Relaxed structures from a DFT study of the etch step (*O)SiF3 + HCl(g) → *OH + SiClF3(g) (HCl breaking the last Si-O back bond; once the site has reacted with 1 HF) on α-quartz SiO2(0001) with 9.7 F per nm²

They can include metastable forms, forms that only their symmetry keeps from distorting, and reference structures, such as a clean host or a free molecule. Many lattices were held, and may come from another functional. Learned potentials proposed many of the starting structures, and made any amorphous part.

A slab (1 Cl, 15 F, 16 H, 70 O and 35 Si atoms), relaxed in r2SCAN+rVV10 with the first 56 atoms held:
137
Lattice="12.8783 0 0 -6.4392 11.153 0 0 0 25" pbc="T T F"
O 4.898 0.035 6
H 0.004 0.703 6.009
O 0.299 1.628 6
H 8.283 2.296 6.009
O 8.578 3.221 6
H 3.683 3.89 6.009
O 3.978 4.815 6
H -0.916 5.483 6.009
O -0.621 6.408 6
H 7.363 7.076 6.009
O 7.658 8.001 6
H 2.764 8.669 6.009
O 3.058 9.595 6
H -1.836 10.263 6.009
H 6.634 0.006 6.192
H 2.035 1.599 6.192
H 10.314 3.192 6.192
H 5.714 4.786 6.192
H 1.115 6.379 6.192
H -3.484 7.972 6.192
H 4.794 9.565 6.192
O 7.541 0.274 6.441
O 2.942 1.867 6.441
O -1.658 3.46 6.441
O 6.621 5.053 6.441
O 2.022 6.647 6.441
O -2.578 8.24 6.441
O 5.701 9.833 6.441
Si 4.106 0.968 7.098
Si -0.493 2.562 7.098
Si 7.786 4.155 7.098
Si 3.187 5.748 7.098
Si -1.413 7.341 7.098
Si 6.866 8.935 7.098
Si 2.267 10.528 7.098
O 9.677 0.513 7.697
O 5.077 2.107 7.697
O 0.478 3.7 7.697
O 8.757 5.293 7.697
O 4.157 6.887 7.697
O -0.442 8.48 7.697
O -5.042 10.073 7.697
O -0.869 1.538 8.291
O 7.41 3.131 8.291
O 2.81 4.724 8.291
O -1.789 6.317 8.291
O 6.49 7.911 8.291
O 1.891 9.504 8.291
O -2.709 11.097 8.291
Si 10.744 0.739 8.89
Si 6.144 2.333 8.89
Si 1.545 3.926 8.89
Si -3.054 5.519 8.89
Si 5.225 7.113 8.89
Si 0.625 8.706 8.89
Si -3.974 10.299 8.89
O 10.346 4.097 9.437
O 6.587 0.92 9.53
O 2.079 2.533 9.513
O 5.732 5.712 9.505
O 1.127 7.296 9.486
O -3.458 8.898 9.51
O 4.794 10.467 9.452
O 10.024 1.559 10.076
O 5.454 3.183 10.084
O 0.837 4.762 10.077
O 9.129 6.358 10.091
O 4.503 7.939 10.076
O -0.078 9.546 10.094
O -4.666 11.148 10.078
Si 9.986 3.071 10.629
Si 4.434 9.442 10.645
Si 1.75 1.48 10.701
Si 5.406 4.67 10.7
Si 0.796 6.256 10.679
Si -3.785 7.856 10.707
Si -0.148 11.03 10.733
O 8.518 3.392 11.195
O 2.964 9.714 11.243
O 0.272 1.768 11.277
O 3.939 4.925 11.317
O -0.667 6.526 11.292
O 7.627 8.171 11.308
O 4.859 0.117 11.451
O -1.816 3.247 11.81
O 5.504 9.661 11.826
O 7.403 0.086 11.892
O 2.812 1.636 11.915
O 6.494 4.864 11.887
O 1.886 6.442 11.857
O -2.709 7.993 11.906
Si -0.499 2.58 12.44
Si 7.827 4.149 12.443
Si 6.83 8.993 12.446
Si 3.184 5.734 12.496
Si -1.399 7.283 12.521
Si 2.275 10.509 12.471
Si 4.133 1.01 12.596
O 0.412 3.775 13.03
O -5.069 10.163 13.011
O 9.712 0.469 13.083
O 5.081 2.227 13.112
O 8.813 5.239 13.11
O 4.139 6.867 13.123
O -0.434 8.41 13.164
O -0.831 1.533 13.629
O 7.523 3.044 13.577
O 6.424 8.005 13.646
O 2.776 4.707 13.677
O -1.717 6.198 13.677
O 1.914 9.475 13.652
H -5.405 10.701 13.742
O 3.818 0.126 13.923
H -4 9.098 14.103
Si 10.841 0.652 14.211
Si 6.237 2.363 14.235
Si 1.507 3.89 14.201
Si -2.879 5.231 14.204
Si 5.277 7.074 14.242
Si 0.748 8.552 14.248
F 10.595 3.78 14.38
F 1.953 2.427 14.582
F 5.917 5.696 14.643
F 1.35 7.138 14.593
F 5.02 10.412 14.622
F 6.623 0.926 14.759
Cl -3.66 8.263 15.035
Si 3.526 0.223 15.505
F 10.224 1.274 15.504
F 5.782 3.213 15.461
F 0.883 4.528 15.483
F 4.646 7.696 15.531
F 9.484 5.563 15.643
F 0.216 9.159 15.582
F -4.45 11.123 15.743
F 3.884 1.633 16.082
F -2.06 10.37 16.331

A slab (1 Cl, 15 F, 16 H, 70 O and 35 Si atoms), relaxed in r2SCAN+rVV10 with the first 56 atoms held:
137
Lattice="12.8783 0 0 -6.4392 11.153 0 0 0 25" pbc="T T F"
O 4.898 0.035 6
H 0.004 0.703 6.009
O 0.299 1.628 6
H 8.283 2.296 6.009
O 8.578 3.221 6
H 3.683 3.89 6.009
O 3.978 4.815 6
H -0.916 5.483 6.009
O -0.621 6.408 6
H 7.363 7.076 6.009
O 7.658 8.001 6
H 2.764 8.669 6.009
O 3.058 9.595 6
H -1.836 10.263 6.009
H 6.634 0.006 6.192
H 2.035 1.599 6.192
H 10.314 3.192 6.192
H 5.714 4.786 6.192
H 1.115 6.379 6.192
H -3.484 7.972 6.192
H 4.794 9.565 6.192
O 7.541 0.274 6.441
O 2.942 1.867 6.441
O -1.658 3.46 6.441
O 6.621 5.053 6.441
O 2.022 6.647 6.441
O -2.578 8.24 6.441
O 5.701 9.833 6.441
Si 4.106 0.968 7.098
Si -0.493 2.562 7.098
Si 7.786 4.155 7.098
Si 3.187 5.748 7.098
Si -1.413 7.341 7.098
Si 6.866 8.935 7.098
Si 2.267 10.528 7.098
O 9.677 0.513 7.697
O 5.077 2.107 7.697
O 0.478 3.7 7.697
O 8.757 5.293 7.697
O 4.157 6.887 7.697
O -0.442 8.48 7.697
O -5.042 10.073 7.697
O -0.869 1.538 8.291
O 7.41 3.131 8.291
O 2.81 4.724 8.291
O -1.789 6.317 8.291
O 6.49 7.911 8.291
O 1.891 9.504 8.291
O -2.709 11.097 8.291
Si 10.744 0.739 8.89
Si 6.144 2.333 8.89
Si 1.545 3.926 8.89
Si -3.054 5.519 8.89
Si 5.225 7.113 8.89
Si 0.625 8.706 8.89
Si -3.974 10.299 8.89
O 6.669 0.923 9.472
O 2.049 2.52 9.499
O 10.316 4.109 9.494
O 5.726 5.705 9.497
O 1.116 7.293 9.492
O -3.468 8.891 9.493
O 4.8 10.479 9.493
O 10.043 1.573 10.085
O 5.446 3.167 10.086
O 0.838 4.761 10.083
O 9.125 6.366 10.087
O 4.5 7.942 10.072
O -0.076 9.545 10.082
O -4.678 11.137 10.081
Si 1.721 1.476 10.695
Si 9.981 3.067 10.684
Si 5.389 4.661 10.686
Si 0.788 6.254 10.686
Si -3.8 7.862 10.694
Si 4.436 9.435 10.673
Si -0.136 11.049 10.667
O 4.829 0.202 11.225
O 0.241 1.751 11.286
O 8.51 3.324 11.289
O 3.918 4.925 11.291
O -0.679 6.514 11.307
O 7.62 8.169 11.314
O 2.958 9.714 11.257
O 7.368 0.079 11.875
O 2.789 1.653 11.891
O -1.814 3.26 11.872
O 6.47 4.848 11.876
O 1.876 6.446 11.867
O -2.719 8.043 11.886
O 5.49 9.59 11.884
Si 4.099 0.911 12.495
Si -0.494 2.559 12.475
Si 7.772 4.121 12.488
Si 3.185 5.736 12.483
Si -1.408 7.334 12.494
Si 6.834 8.939 12.495
Si 2.248 10.523 12.465
O 9.683 0.494 13.063
O 5.062 2.039 13.144
O 0.471 3.695 13.094
O 8.76 5.246 13.097
O 4.161 6.866 13.093
O -0.426 8.45 13.115
O -5.101 10.117 13.09
H -3.385 10.373 13.428
O -2.653 10.981 13.642
O -0.868 1.534 13.67
O 7.394 3.099 13.673
O 2.805 4.723 13.68
O -1.809 6.331 13.698
O 6.483 7.911 13.69
O 1.902 9.508 13.67
H -5.397 10.557 13.902
Si 10.789 0.654 14.218
Si 1.593 3.844 14.24
Si -2.993 5.399 14.235
Si 5.28 7.011 14.241
Si 0.714 8.601 14.242
Si 6.199 2.205 14.265
F 10.477 3.999 14.641
F 5.85 5.6 14.645
F 1.297 7.188 14.624
F 4.942 10.406 14.642
F 6.796 0.808 14.681
F 2.144 2.433 14.666
F 10.151 1.289 15.496
F 0.961 4.491 15.517
F 9.252 6.023 15.525
F 4.65 7.643 15.527
F 5.612 2.87 15.553
F 0.117 9.212 15.552
F -4.951 11.123 15.72
Cl -3.083 8.951 16.294
F 3.827 0.727 16.472
Si -3.725 10.802 16.666
F -4.253 10.905 18.135

A slab (1 Cl, 15 F, 16 H, 70 O and 35 Si atoms), relaxed in r2SCAN+rVV10 with the first 56 atoms held:
137
Lattice="12.8783 0 0 -6.4392 11.153 0 0 0 25" pbc="T T F"
O 4.898 0.035 6
H 0.004 0.703 6.009
O 0.299 1.628 6
H 8.283 2.296 6.009
O 8.578 3.221 6
H 3.683 3.89 6.009
O 3.978 4.815 6
H -0.916 5.483 6.009
O -0.621 6.408 6
H 7.363 7.076 6.009
O 7.658 8.001 6
H 2.764 8.669 6.009
O 3.058 9.595 6
H -1.836 10.263 6.009
H 6.634 0.006 6.192
H 2.035 1.599 6.192
H 10.314 3.192 6.192
H 5.714 4.786 6.192
H 1.115 6.379 6.192
H -3.484 7.972 6.192
H 4.794 9.565 6.192
O 7.541 0.274 6.441
O 2.942 1.867 6.441
O -1.658 3.46 6.441
O 6.621 5.053 6.441
O 2.022 6.647 6.441
O -2.578 8.24 6.441
O 5.701 9.833 6.441
Si 4.106 0.968 7.098
Si -0.493 2.562 7.098
Si 7.786 4.155 7.098
Si 3.187 5.748 7.098
Si -1.413 7.341 7.098
Si 6.866 8.935 7.098
Si 2.267 10.528 7.098
O 9.677 0.513 7.697
O 5.077 2.107 7.697
O 0.478 3.7 7.697
O 8.757 5.293 7.697
O 4.157 6.887 7.697
O -0.442 8.48 7.697
O -5.042 10.073 7.697
O -0.869 1.538 8.291
O 7.41 3.131 8.291
O 2.81 4.724 8.291
O -1.789 6.317 8.291
O 6.49 7.911 8.291
O 1.891 9.504 8.291
O -2.709 11.097 8.291
Si 10.744 0.739 8.89
Si 6.144 2.333 8.89
Si 1.545 3.926 8.89
Si -3.054 5.519 8.89
Si 5.225 7.113 8.89
Si 0.625 8.706 8.89
Si -3.974 10.299 8.89
O 6.633 0.919 9.49
O 2.05 2.525 9.516
O 10.329 4.109 9.486
O 5.723 5.704 9.495
O 1.125 7.297 9.49
O -3.462 8.891 9.486
O 4.797 10.477 9.485
O 10.045 1.575 10.086
O 5.45 3.172 10.087
O 0.846 4.766 10.083
O 9.125 6.365 10.084
O 4.488 7.937 10.066
O -0.08 9.541 10.085
O -4.672 11.141 10.078
Si 1.719 1.471 10.703
Si 9.997 3.072 10.68
Si 5.396 4.667 10.692
Si 0.803 6.259 10.688
Si -3.799 7.865 10.69
Si 4.429 9.431 10.663
Si -0.142 11.036 10.685
O 2.949 9.716 11.238
O 4.831 0.147 11.304
O 0.24 1.735 11.293
O 8.528 3.345 11.284
O 3.935 4.924 11.32
O -0.663 6.52 11.306
O 7.616 8.171 11.294
O 7.377 0.087 11.873
O 2.788 1.645 11.911
O -1.8 3.265 11.867
O 6.491 4.871 11.866
O 1.894 6.457 11.865
O -2.71 8.041 11.872
O 5.472 9.584 11.876
Si 4.129 0.979 12.5
Si -0.484 2.563 12.476
Si 7.811 4.177 12.47
Si 3.197 5.75 12.502
Si -1.396 7.349 12.486
Si 6.846 8.972 12.47
Si 2.262 10.529 12.454
O 9.698 0.504 13.042
O 5.116 2.153 13.039
O -5.102 10.184 12.989
O 0.505 3.686 13.069
O 8.796 5.307 13.065
O 4.176 6.88 13.108
O -0.408 8.482 13.08
O -0.866 1.555 13.683
O 7.447 3.17 13.681
O 2.797 4.748 13.701
O -1.768 6.351 13.7
O 6.508 7.949 13.676
O 1.92 9.52 13.665
O 3.872 0.006 13.752
H -5.415 10.658 13.77
Si 10.788 0.669 14.214
Si 6.239 2.259 14.188
Si -2.984 5.46 14.234
Si 5.305 7.06 14.244
Si 0.718 8.623 14.222
Si 1.574 3.884 14.262
F 6.789 0.836 14.579
F 1.282 7.216 14.637
F 4.941 10.424 14.64
F 2.128 2.486 14.738
F 10.449 4.047 14.652
F 5.882 5.65 14.66
F -2.841 8.95 15.06
Si -2.972 10.51 15.144
F 10.123 1.3 15.48
F 5.613 2.856 15.5
F 0.84 4.551 15.469
F 9.237 6.103 15.499
F 4.683 7.716 15.519
F 0.089 9.273 15.501
F -4.46 10.849 15.536
F -2.061 11.058 16.288
H 4.638 4.253 16.682
Cl 3.573 4.851 17.07

A slab (1 Cl, 15 F, 16 H, 70 O and 35 Si atoms), relaxed in r2SCAN+rVV10 with the first 56 atoms held:
137
Lattice="12.8783 0 0 -6.4392 11.153 0 0 0 25" pbc="T T F"
O 4.898 0.035 6
H 0.004 0.703 6.009
O 0.299 1.628 6
H 8.283 2.296 6.009
O 8.578 3.221 6
H 3.683 3.89 6.009
O 3.978 4.815 6
H -0.916 5.483 6.009
O -0.621 6.408 6
H 7.363 7.076 6.009
O 7.658 8.001 6
H 2.764 8.669 6.009
O 3.058 9.595 6
H -1.836 10.263 6.009
H 6.634 0.006 6.192
H 2.035 1.599 6.192
H 10.314 3.192 6.192
H 5.714 4.786 6.192
H 1.115 6.379 6.192
H -3.484 7.972 6.192
H 4.794 9.565 6.192
O 7.541 0.274 6.441
O 2.942 1.867 6.441
O -1.658 3.46 6.441
O 6.621 5.053 6.441
O 2.022 6.647 6.441
O -2.578 8.24 6.441
O 5.701 9.833 6.441
Si 4.106 0.968 7.098
Si -0.493 2.562 7.098
Si 7.786 4.155 7.098
Si 3.187 5.748 7.098
Si -1.413 7.341 7.098
Si 6.866 8.935 7.098
Si 2.267 10.528 7.098
O 9.677 0.513 7.697
O 5.077 2.107 7.697
O 0.478 3.7 7.697
O 8.757 5.293 7.697
O 4.157 6.887 7.697
O -0.442 8.48 7.697
O -5.042 10.073 7.697
O -0.869 1.538 8.291
O 7.41 3.131 8.291
O 2.81 4.724 8.291
O -1.789 6.317 8.291
O 6.49 7.911 8.291
O 1.891 9.504 8.291
O -2.709 11.097 8.291
Si 10.744 0.739 8.89
Si 6.144 2.333 8.89
Si 1.545 3.926 8.89
Si -3.054 5.519 8.89
Si 5.225 7.113 8.89
Si 0.625 8.706 8.89
Si -3.974 10.299 8.89
O 6.636 0.92 9.492
O 2.049 2.524 9.513
O 10.324 4.109 9.488
O 5.725 5.704 9.492
O 1.126 7.297 9.492
O -3.462 8.893 9.489
O 4.797 10.476 9.482
O 10.048 1.575 10.088
O 5.449 3.171 10.086
O 0.845 4.765 10.083
O 9.125 6.366 10.084
O 4.49 7.937 10.067
O -0.077 9.541 10.086
O -4.677 11.141 10.076
Si 1.72 1.471 10.701
Si 9.996 3.072 10.684
Si 5.397 4.666 10.687
Si 0.803 6.259 10.688
Si -3.799 7.865 10.692
Si 4.432 9.431 10.662
Si -0.137 11.035 10.687
O 2.952 9.716 11.239
O 4.835 0.143 11.304
O 0.248 1.746 11.303
O 8.528 3.34 11.293
O 3.932 4.923 11.309
O -0.663 6.522 11.305
O 7.616 8.171 11.297
O 7.381 0.085 11.877
O 2.798 1.646 11.898
O -1.799 3.271 11.869
O 6.49 4.87 11.863
O 1.893 6.45 11.868
O -2.711 8.041 11.875
O 5.476 9.588 11.873
Si 4.135 0.981 12.496
Si -0.483 2.574 12.482
Si 7.808 4.179 12.473
Si 3.202 5.748 12.494
Si -1.396 7.348 12.487
Si 6.849 8.979 12.471
Si 2.266 10.527 12.457
O 9.703 0.499 13.047
O 5.12 2.157 13.031
O -5.097 10.188 12.989
O 0.494 3.707 13.083
O 8.791 5.314 13.062
O 4.184 6.881 13.091
O -0.408 8.48 13.084
O -0.868 1.568 13.69
O 7.441 3.182 13.692
O 2.818 4.743 13.699
O -1.769 6.349 13.699
O 6.506 7.962 13.682
O 1.924 9.513 13.665
O 3.877 0.012 13.752
H -5.382 10.636 13.796
Si 10.794 0.669 14.218
Si 6.227 2.276 14.194
Si 1.607 3.847 14.242
Si -2.995 5.472 14.236
Si 5.308 7.058 14.233
Si 0.722 8.617 14.223
F 6.776 0.857 14.602
F 2.167 2.421 14.618
F 5.887 5.65 14.644
F 1.282 7.205 14.633
F 4.956 10.427 14.639
F 10.425 4.061 14.673
F -2.79 8.975 15.096
Si -2.951 10.533 15.155
F 10.127 1.292 15.487
F 5.576 2.883 15.49
F 0.955 4.467 15.519
F 9.223 6.138 15.487
F 4.666 7.69 15.512
F 0.102 9.266 15.506
F -4.445 10.845 15.543
F -2.044 11.119 16.286
H 4.239 2.736 17.156
Cl 3.115 2.968 17.721

A slab (1 Cl, 15 F, 16 H, 70 O and 35 Si atoms), relaxed in r2SCAN+rVV10 with the first 56 atoms held:
137
Lattice="12.8783 0 0 -6.4392 11.153 0 0 0 25" pbc="T T F"
O 4.898 0.035 6
H 0.004 0.703 6.009
O 0.299 1.628 6
H 8.283 2.296 6.009
O 8.578 3.221 6
H 3.683 3.89 6.009
O 3.978 4.815 6
H -0.916 5.483 6.009
O -0.621 6.408 6
H 7.363 7.076 6.009
O 7.658 8.001 6
H 2.764 8.669 6.009
O 3.058 9.595 6
H -1.836 10.263 6.009
H 6.634 0.006 6.192
H 2.035 1.599 6.192
H 10.314 3.192 6.192
H 5.714 4.786 6.192
H 1.115 6.379 6.192
H -3.484 7.972 6.192
H 4.794 9.565 6.192
O 7.541 0.274 6.441
O 2.942 1.867 6.441
O -1.658 3.46 6.441
O 6.621 5.053 6.441
O 2.022 6.647 6.441
O -2.578 8.24 6.441
O 5.701 9.833 6.441
Si 4.106 0.968 7.098
Si -0.493 2.562 7.098
Si 7.786 4.155 7.098
Si 3.187 5.748 7.098
Si -1.413 7.341 7.098
Si 6.866 8.935 7.098
Si 2.267 10.528 7.098
O 9.677 0.513 7.697
O 5.077 2.107 7.697
O 0.478 3.7 7.697
O 8.757 5.293 7.697
O 4.157 6.887 7.697
O -0.442 8.48 7.697
O -5.042 10.073 7.697
O -0.869 1.538 8.291
O 7.41 3.131 8.291
O 2.81 4.724 8.291
O -1.789 6.317 8.291
O 6.49 7.911 8.291
O 1.891 9.504 8.291
O -2.709 11.097 8.291
Si 10.744 0.739 8.89
Si 6.144 2.333 8.89
Si 1.545 3.926 8.89
Si -3.054 5.519 8.89
Si 5.225 7.113 8.89
Si 0.625 8.706 8.89
Si -3.974 10.299 8.89
O 6.634 0.918 9.491
O 2.054 2.525 9.513
O 10.321 4.11 9.493
O 5.73 5.706 9.494
O 1.129 7.295 9.484
O -3.47 8.892 9.494
O 4.791 10.474 9.479
O 10.051 1.576 10.09
O 5.455 3.172 10.086
O 0.845 4.764 10.084
O 9.122 6.366 10.084
O 4.488 7.937 10.066
O -0.076 9.539 10.087
O -4.678 11.143 10.074
Si 1.725 1.473 10.701
Si 9.998 3.072 10.689
Si 5.402 4.667 10.688
Si 0.807 6.26 10.682
Si -3.806 7.863 10.696
Si 4.427 9.431 10.662
Si -0.139 11.035 10.686
O 2.948 9.714 11.243
O 4.83 0.137 11.3
O 0.252 1.754 11.3
O 8.531 3.333 11.307
O 3.932 4.918 11.297
O -0.66 6.525 11.297
O 7.614 8.162 11.315
O 7.378 0.086 11.877
O 2.797 1.642 11.903
O -1.793 3.274 11.871
O 6.493 4.871 11.867
O 1.898 6.455 11.86
O -2.712 8.036 11.875
O 5.474 9.596 11.868
Si 4.139 0.979 12.496
Si -0.478 2.572 12.484
Si 7.804 4.17 12.484
Si 3.212 5.755 12.48
Si -1.391 7.352 12.478
Si 6.843 8.987 12.476
Si 2.262 10.53 12.459
O 9.701 0.503 13.046
O 5.127 2.157 13.013
O -5.1 10.204 12.972
O 0.499 3.7 13.099
O 8.798 5.3 13.076
O 4.206 6.882 13.058
O -0.408 8.483 13.077
O -0.862 1.556 13.683
O 7.429 3.188 13.709
O 2.823 4.759 13.69
O -1.754 6.344 13.69
O 6.486 7.998 13.704
O 1.918 9.523 13.673
O 3.892 0.015 13.758
H -5.406 10.678 13.757
Si 10.79 0.674 14.218
Si 6.202 2.289 14.21
Si 1.621 3.862 14.244
Si -2.953 5.431 14.214
Si 5.275 7.104 14.248
Si 0.717 8.621 14.222
F 6.754 0.872 14.623
F 10.487 4.02 14.624
F 1.279 7.207 14.625
F 2.196 2.453 14.654
F 5.859 5.718 14.719
F 4.941 10.434 14.658
F -2.949 8.94 14.992
Si -3.017 10.504 15.123
F 10.123 1.319 15.476
F 5.52 2.907 15.474
F 0.983 4.487 15.527
F 9.297 6.052 15.515
F 4.533 7.754 15.462
F 0.078 9.253 15.504
F -4.491 10.921 15.486
F -2.104 10.964 16.303
H 8.235 7.38 16.555
Cl 7.371 8.154 17.098

A slab (12 F, 16 H, 70 O and 34 Si atoms), relaxed in r2SCAN+rVV10 with the first 56 atoms held:
132
Lattice="12.8783 0 0 -6.4392 11.153 0 0 0 25" pbc="T T F"
O 4.898 0.035 6
H 0.004 0.703 6.009
O 0.299 1.628 6
H 8.283 2.296 6.009
O 8.578 3.222 6
H 3.683 3.89 6.009
O 3.978 4.815 6
H -0.916 5.483 6.009
O -0.621 6.408 6
H 7.363 7.076 6.009
O 7.658 8.001 6
H 2.764 8.669 6.009
O 3.058 9.595 6
H -1.836 10.263 6.009
H 6.634 0.006 6.192
H 2.035 1.599 6.192
H 10.314 3.192 6.192
H 5.714 4.786 6.192
H 1.115 6.379 6.192
H -3.484 7.972 6.192
H 4.794 9.565 6.192
O 7.541 0.274 6.441
O 2.942 1.867 6.441
O -1.658 3.46 6.441
O 6.621 5.054 6.441
O 2.022 6.647 6.441
O -2.578 8.24 6.441
O 5.701 9.833 6.441
Si 4.106 0.968 7.098
Si -0.493 2.562 7.098
Si 7.786 4.155 7.098
Si 3.186 5.748 7.098
Si -1.413 7.342 7.098
Si 6.866 8.935 7.098
Si 2.267 10.528 7.098
O 9.677 0.514 7.697
O 5.077 2.107 7.697
O 0.478 3.7 7.697
O 8.757 5.293 7.697
O 4.157 6.887 7.697
O -0.442 8.48 7.697
O -5.042 10.073 7.697
O -0.869 1.538 8.291
O 7.41 3.131 8.291
O 2.81 4.724 8.291
O -1.789 6.317 8.291
O 6.49 7.911 8.291
O 1.891 9.504 8.291
O -2.709 11.097 8.291
Si 10.744 0.739 8.89
Si 6.144 2.333 8.89
Si 1.545 3.926 8.89
Si -3.054 5.519 8.89
Si 5.224 7.113 8.89
Si 0.625 8.706 8.89
Si -3.974 10.299 8.89
O 6.626 0.918 9.496
O 2.037 2.515 9.495
O 10.33 4.111 9.492
O 5.728 5.701 9.484
O 1.128 7.297 9.491
O -3.472 8.889 9.49
O 4.794 10.475 9.483
O 10.056 1.578 10.092
O 5.448 3.169 10.088
O 0.851 4.764 10.089
O 9.125 6.359 10.087
O 4.506 7.939 10.078
O -0.08 9.537 10.087
O -4.672 11.14 10.08
Si 1.716 1.475 10.694
Si 10.01 3.075 10.691
Si 5.4 4.668 10.681
Si 0.806 6.26 10.688
Si -3.814 7.857 10.689
Si 4.451 9.436 10.676
Si -0.139 11.03 10.69
O 4.833 0.124 11.316
O 0.249 1.743 11.308
O 8.541 3.34 11.302
O 3.935 4.934 11.298
O -0.664 6.524 11.3
O 7.604 8.136 11.303
O 2.971 9.709 11.263
O 7.383 0.08 11.873
O 2.817 1.686 11.862
O -1.783 3.277 11.876
O 6.491 4.862 11.859
O 1.892 6.451 11.872
O -2.722 8.045 11.873
O 5.508 9.618 11.873
Si 4.116 0.971 12.49
Si -0.481 2.555 12.499
Si 7.803 4.167 12.478
Si 3.211 5.756 12.488
Si -1.4 7.352 12.475
Si 6.875 8.999 12.476
Si 2.266 10.527 12.466
O -5.153 10.253 12.989
O 9.686 0.51 13.057
O 5.092 2.116 13.091
O 0.512 3.672 13.115
O 8.777 5.304 13.08
O 4.192 6.887 13.089
O -0.418 8.483 13.079
H -4.227 10.219 13.285
O -0.89 1.567 13.705
O 7.426 3.162 13.685
O 2.836 4.739 13.687
O -1.781 6.358 13.692
O 6.52 7.972 13.68
O 1.908 9.519 13.676
O -2.694 11.064 13.679
Si 10.779 0.662 14.23
Si 6.224 2.262 14.228
Si 1.649 3.825 14.242
Si -3.011 5.497 14.246
Si 5.327 7.06 14.223
Si 0.704 8.621 14.226
H 3.45 0.308 14.508
F 6.785 0.848 14.635
F 2.244 2.412 14.637
F 5.909 5.648 14.619
F 1.263 7.204 14.625
F 10.403 4.105 14.743
F 4.892 10.407 14.661
F 10.115 1.304 15.495
F 5.581 2.878 15.517
F 9.212 6.226 15.469
F 4.684 7.663 15.516
F 0.076 9.245 15.516
F 1.037 4.424 15.551

A slab (12 F, 16 H, 70 O and 34 Si atoms), relaxed in r2SCAN+rVV10 with the first 56 atoms held:
132
Lattice="12.8783 0 0 -6.4392 11.153 0 0 0 25" pbc="T T F"
O 4.898 0.035 6
H 0.004 0.703 6.009
O 0.299 1.628 6
H 8.283 2.296 6.009
O 8.578 3.221 6
H 3.683 3.89 6.009
O 3.978 4.815 6
H -0.916 5.483 6.009
O -0.621 6.408 6
H 7.363 7.076 6.009
O 7.658 8.001 6
H 2.764 8.669 6.009
O 3.058 9.595 6
H -1.836 10.263 6.009
H 6.634 0.006 6.192
H 2.035 1.599 6.192
H 10.314 3.192 6.192
H 5.714 4.786 6.192
H 1.115 6.379 6.192
H -3.484 7.972 6.192
H 4.794 9.565 6.192
O 7.541 0.274 6.441
O 2.942 1.867 6.441
O -1.658 3.46 6.441
O 6.621 5.053 6.441
O 2.022 6.647 6.441
O -2.578 8.24 6.441
O 5.701 9.833 6.441
Si 4.106 0.968 7.098
Si -0.493 2.562 7.098
Si 7.786 4.155 7.098
Si 3.187 5.748 7.098
Si -1.413 7.341 7.098
Si 6.866 8.935 7.098
Si 2.267 10.528 7.098
O 9.677 0.513 7.697
O 5.077 2.107 7.697
O 0.478 3.7 7.697
O 8.757 5.293 7.697
O 4.157 6.887 7.697
O -0.442 8.48 7.697
O -5.042 10.073 7.697
O -0.869 1.538 8.291
O 7.41 3.131 8.291
O 2.81 4.724 8.291
O -1.789 6.317 8.291
O 6.49 7.911 8.291
O 1.891 9.504 8.291
O -2.709 11.097 8.291
Si 10.744 0.739 8.89
Si 6.144 2.333 8.89
Si 1.545 3.926 8.89
Si -3.054 5.519 8.89
Si 5.225 7.113 8.89
Si 0.625 8.706 8.89
Si -3.974 10.299 8.89
O 6.663 0.921 9.473
O 2.05 2.52 9.5
O 10.317 4.111 9.501
O 5.725 5.705 9.496
O 1.124 7.295 9.492
O -3.468 8.892 9.492
O 4.799 10.481 9.496
O 10.041 1.574 10.084
O 5.448 3.167 10.085
O 0.841 4.759 10.083
O 9.124 6.37 10.085
O 4.504 7.943 10.075
O -0.078 9.541 10.081
O -4.681 11.138 10.078
Si 1.722 1.476 10.693
Si 9.977 3.067 10.687
Si 5.389 4.661 10.686
Si 0.794 6.254 10.684
Si -3.792 7.866 10.697
Si 4.436 9.436 10.675
Si -0.145 11.044 10.665
O 4.817 0.183 11.221
O 0.242 1.753 11.286
O 8.506 3.327 11.293
O 3.918 4.921 11.291
O -0.676 6.511 11.293
O 7.638 8.183 11.335
O 2.959 9.714 11.259
O 7.361 0.076 11.871
O 2.785 1.646 11.895
O -1.824 3.251 11.882
O 6.469 4.856 11.873
O 1.875 6.434 11.873
O -2.704 8.047 11.88
O 5.49 9.598 11.888
Si 4.104 0.91 12.492
Si -0.498 2.558 12.475
Si 7.775 4.138 12.488
Si 3.182 5.721 12.488
Si -1.395 7.333 12.485
Si 6.834 8.95 12.504
Si 2.242 10.526 12.462
O 9.673 0.506 13.054
O 5.095 2.046 13.089
O 0.457 3.693 13.104
O 8.762 5.268 13.086
O 4.156 6.85 13.104
O -0.402 8.444 13.098
O -5.123 10.145 13.116
H -3.404 10.455 13.572
O -0.861 1.514 13.663
O 7.398 3.129 13.685
O 2.806 4.694 13.676
O -1.793 6.329 13.685
O 6.477 7.911 13.686
O 1.907 9.518 13.676
H -5.566 10.749 13.727
O -2.623 11.023 13.678
Si 10.772 0.663 14.213
Si 6.206 2.207 14.237
Si 1.587 3.829 14.246
Si -3.008 5.447 14.238
Si 5.28 7.009 14.245
Si 0.72 8.603 14.241
F 6.819 0.815 14.648
F 1.313 7.196 14.628
F 4.916 10.415 14.649
F 2.104 2.403 14.669
F 10.427 4.048 14.695
F 5.858 5.602 14.653
F 10.143 1.317 15.484
F 5.575 2.836 15.523
F 0.971 4.49 15.523
F 9.228 6.141 15.486
F 4.65 7.645 15.528
F 0.102 9.211 15.54
